Relaxed surfaces of Ti3V2N5 (P63/mmc)

Miller indices refer to the conventional cell with roughly a = 2.9 Å, c = 24.4 Å. A slab's termination, or an adsorbate's site, needn't be the most stable one. Unless it was free, the lattice is the bulk crystal's, which may come from another functional.

A (10-11) slab (50 N, 30 Ti and 20 V atoms), relaxed in PBEsol with the first 69 atoms held:
100
Lattice="2.9198 0 0 1.4599 24.4152 0 0 0 31.8862" pbc="T T F"
Ti 2.92 1.762 11.588
N 1.46 10.233 11.623
N 2.92 19.979 11.79
Ti 1.46 13.926 12.008
Ti 2.92 23.63 12.171
Ti 2.92 8.918 12.333
N 1.46 17.504 12.38
N 1.46 2.865 12.551
N 2.92 12.611 12.718
Ti 1.46 21.081 12.753
N 1.46 7.64 13.048
N 2.92 0.36 13.137
V 2.92 16.16 13.088
V 2.92 18.673 13.349
Ti 1.46 11.291 13.428
V 2.92 3.909 13.507
N 2.92 22.222 13.719
V 2.92 6.422 13.768
N 1.46 14.942 13.808
Ti 1.46 1.501 14.103
N 2.92 9.971 14.138
N 1.46 19.717 14.305
N 1.46 5.078 14.476
Ti 2.92 13.664 14.523
Ti 1.46 23.368 14.686
Ti 1.46 8.656 14.848
N 2.92 17.242 14.895
N 2.92 2.603 15.066
N 1.46 12.349 15.233
Ti 2.92 20.82 15.268
N 2.92 7.378 15.563
V 1.46 15.898 15.603
N 1.46 0.098 15.652
Ti 2.92 11.029 15.943
V 1.46 18.411 15.864
V 1.46 3.647 16.022
N 1.46 21.96 16.234
V 1.46 6.16 16.284
N 2.92 14.68 16.323
Ti 2.92 1.239 16.618
N 1.46 9.709 16.653
N 2.92 19.455 16.82
N 2.92 4.816 16.991
Ti 1.46 13.403 17.038
Ti 2.92 23.106 17.201
Ti 2.92 8.394 17.364
N 1.46 16.98 17.41
N 1.46 2.341 17.581
N 2.92 12.087 17.748
Ti 1.46 20.558 17.783
N 1.46 7.116 18.078
V 2.92 15.636 18.118
N 1.46 24.251 18.167
V 2.92 18.15 18.379
V 2.92 3.385 18.537
Ti 1.46 10.767 18.458
N 2.92 21.698 18.749
V 2.92 5.898 18.799
N 1.46 14.418 18.838
Ti 1.46 0.977 19.134
N 2.92 9.447 19.168
N 1.46 19.193 19.336
N 1.46 4.554 19.506
Ti 2.92 13.141 19.553
Ti 1.46 22.844 19.716
Ti 1.46 8.132 19.879
N 2.92 2.079 20.096
N 1.46 11.825 20.263
Ti 2.92 20.296 20.298
N 1.46 17.931 7.797
V 2.92 16.656 8.373
V 2.92 19.07 8.603
N 1.46 15.32 8.708
N 1.46 20.302 9.209
Ti 2.92 14.177 9.563
Ti 1.46 23.976 9.818
N 2.92 17.726 9.994
N 1.46 12.79 10.142
Ti 2.92 21.259 10.219
N 1.46 0.706 10.489
V 1.46 16.372 10.611
V 1.46 18.933 10.899
Ti 2.92 11.602 11.011
N 1.46 22.516 11.143
N 2.92 15.164 11.278
N 2.92 6.887 20.608
N 2.92 24.003 20.677
Ti 2.92 10.451 20.879
V 1.46 3.106 21.014
N 1.46 21.3 21.035
V 1.46 5.67 21.273
Ti 2.92 0.762 21.581
N 1.46 9.258 21.747
N 2.92 4.317 21.891
Ti 2.92 7.864 22.325
N 1.46 1.707 22.657
N 1.46 6.715 23.178
V 2.92 2.953 23.267
V 2.92 5.371 23.516
N 1.46 4.091 24.079

A (10-11) slab (50 N, 30 Ti and 20 V atoms), relaxed in PBEsol with the first 68 atoms held:
100
Lattice="2.9198 0 0 1.4599 24.4152 0 0 0 31.8862" pbc="T T F"
Ti 2.92 1.762 11.588
N 1.46 10.233 11.623
N 2.92 19.979 11.79
Ti 1.46 13.926 12.008
Ti 2.92 23.63 12.171
Ti 2.92 8.918 12.333
N 1.46 17.504 12.38
N 1.46 2.865 12.551
N 2.92 12.611 12.718
Ti 1.46 21.081 12.753
N 1.46 7.64 13.048
N 2.92 0.36 13.137
V 2.92 16.16 13.088
V 2.92 18.673 13.349
Ti 1.46 11.291 13.428
V 2.92 3.909 13.507
N 2.92 22.222 13.719
V 2.92 6.422 13.768
N 1.46 14.942 13.808
Ti 1.46 1.501 14.103
N 2.92 9.971 14.138
N 1.46 19.717 14.305
N 1.46 5.078 14.476
Ti 2.92 13.664 14.523
Ti 1.46 23.368 14.686
Ti 1.46 8.656 14.848
N 2.92 17.242 14.895
N 2.92 2.603 15.066
N 1.46 12.349 15.233
Ti 2.92 20.82 15.268
N 2.92 7.378 15.563
V 1.46 15.898 15.603
N 1.46 0.098 15.652
Ti 2.92 11.029 15.943
V 1.46 18.411 15.864
V 1.46 3.647 16.022
N 1.46 21.96 16.234
V 1.46 6.16 16.284
N 2.92 14.68 16.323
Ti 2.92 1.239 16.618
N 1.46 9.709 16.653
N 2.92 19.455 16.82
N 2.92 4.816 16.991
Ti 1.46 13.403 17.038
Ti 2.92 23.106 17.201
Ti 2.92 8.394 17.364
N 1.46 16.98 17.41
N 1.46 2.341 17.581
N 2.92 12.087 17.748
Ti 1.46 20.558 17.783
N 1.46 7.116 18.078
V 2.92 15.636 18.118
N 1.46 24.251 18.167
V 2.92 18.15 18.379
V 2.92 3.385 18.537
Ti 1.46 10.767 18.458
N 2.92 21.698 18.749
V 2.92 5.898 18.799
N 1.46 14.418 18.838
Ti 1.46 0.977 19.134
N 2.92 9.447 19.168
N 1.46 19.193 19.336
N 1.46 4.554 19.506
Ti 2.92 13.141 19.553
Ti 1.46 22.844 19.716
Ti 1.46 8.132 19.879
N 2.92 2.079 20.096
N 1.46 11.825 20.263
N 1.46 17.944 7.761
Ti 1.46 21.679 7.907
V 2.92 16.656 8.367
V 2.92 19.084 8.415
N 2.92 22.834 8.614
N 1.46 15.331 8.706
N 1.46 20.29 9.261
Ti 2.92 14.191 9.569
Ti 1.46 23.871 9.718
N 2.92 17.752 9.953
N 1.46 12.8 10.141
Ti 2.92 21.366 10.266
N 1.46 0.713 10.521
V 1.46 16.405 10.604
V 1.46 18.971 10.847
Ti 2.92 11.605 11.009
N 1.46 22.522 11.2
N 2.92 15.177 11.278
N 2.92 6.887 20.608
N 2.92 23.894 20.753
Ti 2.92 10.454 20.879
V 1.46 3.107 21.009
V 1.46 5.673 21.273
Ti 2.92 0.745 21.576
N 1.46 9.257 21.746
N 2.92 4.314 21.889
Ti 2.92 7.862 22.327
N 1.46 1.697 22.648
N 1.46 6.712 23.178
V 2.92 2.945 23.261
V 2.92 5.366 23.514
N 1.46 4.083 24.073

A (10-12) slab (50 N, 30 Ti and 20 V atoms), relaxed in PBEsol:
100
Lattice="2.9198 0 0 0 24.8049 0 0 0 30.3784" pbc="T T F"
N 1.46 17.497 7.795
V 0 16.177 8.237
N 1.46 14.813 8.44
V 0 18.549 8.704
N 1.46 0.165 9.067
Ti 0 13.577 9.158
N 1.46 19.725 9.415
N 1.46 12.137 9.569
Ti 0 1.066 9.997
N 0 17.074 9.964
Ti 1.46 23.46 10.192
Ti 0 10.843 10.289
V 1.46 15.662 10.442
Ti 0 20.625 10.497
N 1.46 9.412 10.701
N 1.46 2.196 11.019
N 0 14.369 10.962
V 1.46 18.2 10.971
N 0 24.344 11.298
Ti 0 8.117 11.465
N 1.46 21.755 11.525
Ti 1.46 13.043 11.563
N 1.46 6.694 11.901
N 0 19.203 11.926
N 0 11.671 12.101
V 0 2.904 12.213
N 1.46 16.604 12.311
Ti 1.46 0.522 12.448
V 0 5.553 12.719
Ti 1.46 10.307 12.677
Ti 0 22.745 12.659
V 0 15.198 12.852
Ti 1.46 20.217 12.978
N 1.46 4.092 13.126
N 0 8.945 13.281
N 1.46 13.909 13.438
V 0 17.692 13.364
N 0 1.534 13.531
N 1.46 23.766 13.797
Ti 1.46 7.582 13.88
Ti 0 12.549 14.001
N 0 21.207 14.093
N 1.46 18.653 14.395
N 0 6.252 14.504
V 1.46 2.489 14.587
N 1.46 11.188 14.593
N 0 16.1 14.726
Ti 0 0.017 14.893
V 1.46 4.968 15.059
Ti 0 9.825 15.189
Ti 1.46 22.227 15.189
V 1.46 14.682 15.319
Ti 0 19.632 15.486
N 0 3.549 15.652
N 1.46 8.461 15.785
V 1.46 17.161 15.792
N 0 13.397 15.874
N 1.46 0.997 15.984
N 0 23.247 16.286
Ti 0 7.101 16.377
Ti 1.46 12.067 16.498
N 1.46 20.688 16.581
N 0 18.115 16.848
N 1.46 5.741 16.941
V 0 1.957 17.015
N 0 10.705 17.097
N 1.46 15.558 17.252
Ti 1.46 24.237 17.4
V 0 4.452 17.527
Ti 1.46 9.342 17.701
V 0 14.097 17.66
Ti 0 21.71 17.719
Ti 1.46 19.128 17.931
N 1.46 3.046 18.067
V 0 16.746 18.166
N 0 7.978 18.278
N 0 0.446 18.453
N 1.46 12.956 18.477
Ti 1.46 6.607 18.815
Ti 0 11.533 18.914
N 1.46 22.7 18.853
N 0 20.111 19.081
V 1.46 1.449 19.407
N 0 5.28 19.416
N 1.46 17.454 19.359
N 1.46 10.237 19.677
V 1.46 3.988 19.936
Ti 0 23.829 19.881
Ti 0 8.806 20.09
Ti 1.46 20.994 20.186
N 0 2.575 20.415
Ti 0 18.583 20.382
N 1.46 7.512 20.809
N 1.46 24.73 20.963
Ti 0 6.073 21.221
N 1.46 19.485 21.311
V 0 1.1 21.674
N 1.46 4.837 21.938
V 0 3.472 22.141
N 1.46 2.153 22.583

A (10-13) slab (50 N, 30 Ti and 20 V atoms), relaxed in PBEsol with the first 50 atoms held:
100
Lattice="2.9198 0 0 1.4599 25.4412 0 0 0 29.0133" pbc="T T F"
V 2.92 5.996 11.581
N 2.92 12.27 11.775
N 1.46 4.538 12.009
N 2.92 1.996 12.098
Ti 1.46 10.836 12.21
N 1.46 22.248 12.243
N 2.92 24.865 12.177
N 2.92 19.676 12.322
N 1.46 17.133 12.411
N 2.92 9.401 12.645
V 2.92 15.676 12.839
Ti 1.46 7.971 13.081
V 1.46 2.829 13.241
Ti 2.92 0.351 13.35
N 1.46 14.339 13.304
Ti 2.92 23.179 13.417
N 2.92 6.578 13.529
Ti 1.46 20.566 13.484
V 2.92 18.088 13.592
Ti 2.92 12.946 13.752
V 1.46 5.242 13.995
N 1.46 11.516 14.189
N 2.92 3.784 14.422
N 1.46 1.242 14.511
Ti 2.92 10.082 14.624
N 1.46 24.111 14.591
N 1.46 18.922 14.736
N 2.92 21.494 14.656
N 2.92 16.379 14.825
N 1.46 8.647 15.059
V 1.46 14.922 15.253
Ti 2.92 7.217 15.495
V 2.92 2.076 15.655
N 2.92 13.585 15.718
Ti 1.46 22.425 15.83
Ti 2.92 25.038 15.764
N 1.46 5.824 15.943
Ti 2.92 19.812 15.897
V 1.46 17.334 16.006
Ti 1.46 12.192 16.166
V 2.92 4.488 16.408
N 2.92 10.762 16.602
N 1.46 3.03 16.836
N 2.92 0.488 16.925
Ti 1.46 9.328 17.037
N 2.92 23.357 17.004
N 2.92 18.168 17.15
N 1.46 20.74 17.07
N 1.46 15.625 17.238
N 2.92 7.893 17.472
N 1.46 1.021 7.548
N 1.46 18.45 7.976
V 2.92 17.092 8.312
N 1.46 15.718 8.4
Ti 2.92 24.861 8.524
Ti 2.92 1.841 8.555
Ti 1.46 22.128 8.713
V 2.92 19.444 8.885
Ti 2.92 14.431 9.009
N 1.46 12.958 9.29
N 2.92 0.204 9.718
N 1.46 2.88 9.669
N 2.92 23.017 9.737
Ti 2.92 11.605 9.885
N 1.46 20.484 9.869
N 1.46 10.145 10.145
N 2.92 17.836 10.095
V 1.46 16.389 10.472
Ti 2.92 8.765 10.746
V 2.92 3.482 10.914
N 2.92 15.052 10.879
Ti 1.46 23.926 10.938
Ti 1.46 1.09 10.951
N 1.46 7.28 10.989
Ti 2.92 21.336 11.048
V 1.46 18.87 11.217
Ti 1.46 13.676 11.356
V 2.92 14.09 17.545
Ti 1.46 6.494 17.887
V 1.46 1.339 18.003
N 1.46 12.87 18.227
Ti 2.92 21.573 18.197
Ti 1.46 24.349 18.182
V 2.92 16.704 18.34
N 2.92 5.12 18.37
Ti 2.92 11.401 18.492
Ti 1.46 19.117 18.57
V 1.46 3.794 18.78
N 2.92 2.344 19.12
N 1.46 10.021 19.1
N 1.46 17.264 19.318
N 2.92 20.083 19.349
Ti 2.92 8.56 19.362
N 2.92 25.099 19.372
N 1.46 7.209 19.957
V 2.92 0.746 20.216
Ti 2.92 5.737 20.244
N 1.46 4.444 20.849
V 2.92 3.064 20.922
N 1.46 1.704 21.229

A (10-17) slab (50 N, 30 Ti and 20 V atoms), relaxed in PBEsol with the first 33 atoms held:
100
Lattice="2.9198 0 0 1.4599 30.0502 0 0 0 24.7985" pbc="T T F"
Ti 2.92 15.783 10.51
N 1.46 17.247 10.534
V 2.92 18.662 10.522
N 1.46 20.179 10.585
Ti 2.92 24.576 10.661
N 1.46 29.066 10.805
V 1.46 3.388 10.863
N 2.92 22.616 11.318
Ti 1.46 27.071 11.437
N 1.46 1.477 11.556
V 2.92 20.704 12.011
N 1.46 25.077 12.069
Ti 2.92 29.567 12.213
N 2.92 3.913 12.288
N 2.92 6.846 12.34
V 1.46 5.431 12.351
Ti 1.46 8.309 12.364
N 2.92 9.803 12.41
Ti 1.46 11.301 12.459
N 2.92 12.799 12.507
Ti 1.46 14.294 12.554
N 2.92 15.757 12.577
V 1.46 17.172 12.566
N 2.92 18.69 12.629
Ti 1.46 23.086 12.704
N 2.92 27.576 12.848
V 2.92 1.899 12.906
N 1.46 21.126 13.362
Ti 2.92 25.582 13.48
N 1.46 30.038 13.599
V 1.46 19.214 14.054
N 2.92 23.587 14.113
Ti 1.46 28.078 14.256
Ti 1.46 29.972 7.456
N 1.46 4.526 7.648
N 1.46 28.131 7.99
Ti 1.46 2.624 8.184
N 2.92 9.805 8.179
N 2.92 12.813 8.22
V 2.92 23.399 8.234
N 2.92 6.962 8.333
N 2.92 15.784 8.339
Ti 1.46 11.291 8.359
Ti 1.46 14.291 8.444
N 2.92 18.719 8.356
V 1.46 8.36 8.46
Ti 1.46 17.278 8.546
V 2.92 5.006 8.65
N 2.92 21.549 8.596
N 1.46 0.536 8.676
V 1.46 19.996 8.701
Ti 1.46 26.254 8.654
N 1.46 24.14 9.209
Ti 2.92 28.589 9.375
N 2.92 3.014 9.468
V 1.46 22.189 9.975
N 2.92 26.583 9.999
Ti 2.92 0.998 10.107
N 1.46 5.43 10.315
V 2.92 6.904 10.33
N 1.46 8.347 10.345
Ti 2.92 9.826 10.314
N 1.46 11.306 10.355
Ti 2.92 12.803 10.386
N 1.46 14.296 10.438
N 1.46 2.468 14.311
V 2.92 3.935 14.439
N 1.46 5.369 14.432
Ti 2.92 6.836 14.409
N 1.46 8.317 14.485
Ti 2.92 9.808 14.534
N 1.46 11.307 14.563
Ti 2.92 12.787 14.6
N 1.46 14.264 14.575
V 2.92 15.71 14.592
N 1.46 17.176 14.617
Ti 2.92 21.571 14.733
V 1.46 0.433 14.919
N 1.46 26.059 14.902
N 2.92 19.562 15.409
N 2.92 28.545 15.678
Ti 1.46 23.913 15.774
N 1.46 21.97 16.135
V 1.46 2.616 16.219
Ti 2.92 26.413 16.244
N 2.92 1.063 16.305
V 2.92 17.573 16.33
Ti 1.46 5.336 16.403
Ti 1.46 8.326 16.48
V 1.46 14.249 16.462
N 2.92 3.891 16.587
N 2.92 6.834 16.59
Ti 1.46 11.32 16.558
N 2.92 15.662 16.609
Ti 1.46 20.025 16.604
N 2.92 9.802 16.701
N 2.92 12.81 16.734
V 1.46 29.255 16.665
N 2.92 24.636 16.807
N 1.46 18.131 17.303
